Relaxed structures: P2/c GdTaO4(11-1) on P21/c TaON(111)

1 cell of GdTaO4(11-1) on 1 of TaON(111), with [101] along [1-10]; the film is strained by +3.3% and −3.8% in the plane and +0.3% along its normal. The learned potential PET-MAD placed the film on the substrate, for up to three pairs of terminations. DFT then relaxed up to 6 Å on each side of the interface, with the rest of the substrate held and the rest of the film rigid, and the same atoms of each slab alone.

The interface (12 Gd, 28 N, 76 O and 40 Ta atoms), relaxed in r2SCAN+rVV10:
156
Lattice="7.0629 0 0 -2.9811 6.5724 0 0 0 51.2" pbc="T T F"
O 5.91 1.252 6.894
N 3.018 1.913 7.095
O -1.968 6.114 7.222
N 1.325 5.186 7.316
Ta 2.74 0.034 7.809
Ta 3.065 6.147 7.844
Ta 1.749 3.251 8.046
Ta 4.819 2.42 8.072
N 3.544 4.091 8.387
O -0.311 3.184 8.459
N 4.56 0.675 8.933
O 1.756 1.409 9.118
O -0.534 5.623 9.555
N 3.713 6.269 9.776
O 1.592 3.898 9.997
N 4.868 2.898 10.168
Ta -0.428 3.874 10.536
Ta 3.491 4.359 10.516
Ta 1.394 0.411 10.822
Ta 5.268 0.871 10.826
N -0.013 1.858 11.169
O 3.285 0.847 11.352
N -1.863 5.051 11.577
O 2.423 5.738 11.835
O 3.019 3.359 12.265
N 0.247 4.057 12.505
O 5.137 1.705 12.77
N 1.363 0.686 12.926
Ta 3.158 1.655 13.319
Ta -0.031 2.146 13.271
Ta -1.202 5.234 13.516
Ta 1.988 4.742 13.564
N 0.593 6.202 13.91
O 3.882 5.183 14.065
N 1.71 2.832 14.331
O -1.063 3.529 14.57
O -0.46 1.133 15.006
N 3.831 1.831 15.246
O -1.323 6.051 15.511
N 1.966 5.033 15.667
Ta 0.572 6.493 16.012
Ta 3.761 6.001 16.06
Ta 5.572 2.516 16.305
Ta 2.382 3.008 16.257
N 4.178 3.976 16.651
O 0.404 2.958 16.806
N 5.294 0.606 17.072
O 2.521 1.304 17.311
O 0.144 5.479 17.747
N -2.629 6.177 17.987
O 2.261 3.826 18.253
N 5.55 2.807 18.408
Ta 0.282 3.775 18.802
Ta 4.156 4.267 18.753
Ta 2.093 0.29 19.046
Ta 5.966 0.782 18.998
N 0.699 1.75 19.392
O 3.988 0.732 19.547
N -1.166 4.952 19.813
O 3.124 5.65 20.053
O 3.737 3.262 20.493
N 0.957 3.963 20.72
O 5.845 1.585 20.988
N 2.083 0.584 21.15
Ta 3.863 1.562 21.538
Ta 0.682 2.042 21.483
Ta -0.493 5.137 21.747
Ta 2.69 4.646 21.791
N 1.302 6.086 22.16
O 4.575 5.108 22.305
N 2.409 2.756 22.547
O -0.39 3.397 22.742
O 0.295 1.035 23.206
N 4.509 1.743 23.455
O -0.62 5.884 23.759
N 2.695 4.935 23.942
Ta -2.612 5.898 24.294
Ta 1.293 6.431 24.253
Ta -0.719 2.463 24.507
Ta 3.124 2.93 24.474
N 4.923 3.85 24.904
O 1.061 2.934 25.057
N 6.039 0.605 25.211
O 3.03 1.153 25.408
O 0.933 5.591 26.073
O -2.066 5.89 26.324
O 3.201 3.339 26.58
O -0.896 2.843 26.905
Ta 2.805 0.31 27.199
Ta 4.778 4.127 27.229
Gd 1.176 3.756 27.331
Gd 6.402 0.651 27.495
O 1.434 1.493 27.697
O 4.236 0.928 28.184
O -0.59 5.232 28.198
O 3.173 5.15 28.322
O 4.712 3.517 29.224
O 1.231 3.5 29.615
O -0.347 1.067 29.759
O 2.433 0.669 30.279
Ta 3.162 4.633 30.262
Gd 4.579 1.544 30.472
Gd -0.4 4.979 30.512
Ta 1.064 1.861 30.668
O 1.787 5.824 30.686
O 4.529 5.354 31.296
O 2.91 3.039 31.363
O -0.593 2.946 31.592
O 0.994 1.369 32.575
O 4.533 1.275 32.792
O -0.058 5.473 32.836
O 2.704 5.021 33.429
Ta -0.657 2.458 33.511
Gd -2.196 5.881 33.65
Gd 2.866 2.777 33.703
Ta 1.329 6.203 33.84
O 5.028 3.638 33.926
O 0.729 3.184 34.519
O 6.179 0.812 34.556
O 2.659 0.721 34.778
O 1.264 5.717 35.761
O 3.194 3.247 36.022
O -2.259 5.622 35.979
O -1.107 2.796 36.616
Ta 2.595 0.233 36.697
Gd 1.056 3.656 36.836
Gd 6.118 0.551 36.889
Ta 4.581 3.978 37.026
O 1.217 1.413 37.112
O 3.981 0.959 37.705
O -0.613 5.159 37.742
O 2.929 5.068 37.964
O 4.516 3.491 38.947
O 6.446 1.022 39.209
O 0.993 3.397 39.165
O 2.161 0.57 39.77
Gd 4.324 1.456 39.949
Ta 2.851 4.572 39.884
Gd -0.667 4.877 40.09
Ta 0.79 1.75 40.216
O 1.493 5.752 40.33
O 2.631 2.966 40.935
O 4.239 5.306 40.907
O -0.829 2.824 41.156
O 4.202 1.228 42.139
O 0.848 1.259 42.128
O -0.382 5.353 42.318
Ta -0.867 2.378 43.111
Gd -2.532 5.724 43.105
Gd 2.576 2.622 43.239
O 2.419 4.86 43.219
Ta 1.048 6.239 43.177
O 4.737 3.487 43.627
O 5.963 0.666 43.896
O 0.529 3.056 44.048
O 2.938 0.501 44.4

The strained slab of P2/c GdTaO4(11-1) alone (12 Gd, 48 O and 12 Ta atoms), relaxed in r2SCAN+rVV10:
72
Lattice="7.0629 0 0 -2.9811 6.5724 0 0 0 32" pbc="T T F"
O 1.101 6.087 6.854
O 3.455 3.418 7.183
O -1.997 5.81 7.318
O -0.791 3.019 7.604
O 1.523 1.628 7.964
Gd 1.38 3.883 7.977
Ta 2.905 0.28 8.052
Gd 6.432 0.755 8.072
Ta 4.822 4.124 8.136
O 4.302 1.172 8.95
O 3.103 5.22 9.112
O -0.245 5.278 9.067
O 4.806 3.694 10.107
O -0.278 1.184 10.314
O 1.324 3.511 10.294
O 2.445 0.738 10.897
Ta 3.15 4.722 11.03
Gd 4.629 1.614 11.18
Gd -0.395 5.026 11.283
Ta 1.093 1.912 11.371
O 1.782 5.902 11.474
O 4.528 5.49 12.046
O 2.927 3.085 12.099
O -0.561 2.981 12.316
O 1.026 1.404 13.299
O 4.566 1.31 13.517
O -0.025 5.508 13.561
Ta -0.625 2.493 14.236
O 2.736 5.056 14.154
Gd 2.899 2.812 14.427
Gd -2.164 5.916 14.374
Ta 1.362 6.238 14.565
O 5.061 3.673 14.651
O 0.761 3.219 15.244
O 6.212 0.847 15.281
O 2.691 0.756 15.503
O 1.297 5.751 16.486
O 3.226 3.282 16.747
O -2.226 5.657 16.703
O -1.075 2.831 17.34
Ta 2.627 0.268 17.422
Gd 6.15 0.586 17.613
Gd 1.088 3.691 17.561
O 1.25 1.448 17.837
Ta 4.614 4.013 17.751
O 4.013 0.994 18.43
O -0.581 5.194 18.467
O 2.962 5.103 18.689
O 4.549 3.526 19.672
O 6.478 1.057 19.933
O 1.026 3.432 19.89
O 2.194 0.605 20.494
Ta 2.883 4.607 20.608
Gd 4.356 1.49 20.674
Gd -0.635 4.912 20.814
Ta 0.822 1.785 20.94
O 1.526 5.787 21.055
O 4.272 5.341 21.631
O 2.663 3.001 21.66
O -0.797 2.859 21.88
O 0.88 1.293 22.853
O 4.234 1.263 22.864
O -0.349 5.388 23.043
Ta -0.834 2.413 23.836
Gd -2.499 5.759 23.829
O 2.451 4.895 23.944
Ta 1.081 6.274 23.902
Gd 2.608 2.656 23.963
O 4.769 3.522 24.351
O 5.996 0.701 24.621
O 0.561 3.091 24.772
O 2.971 0.536 25.125
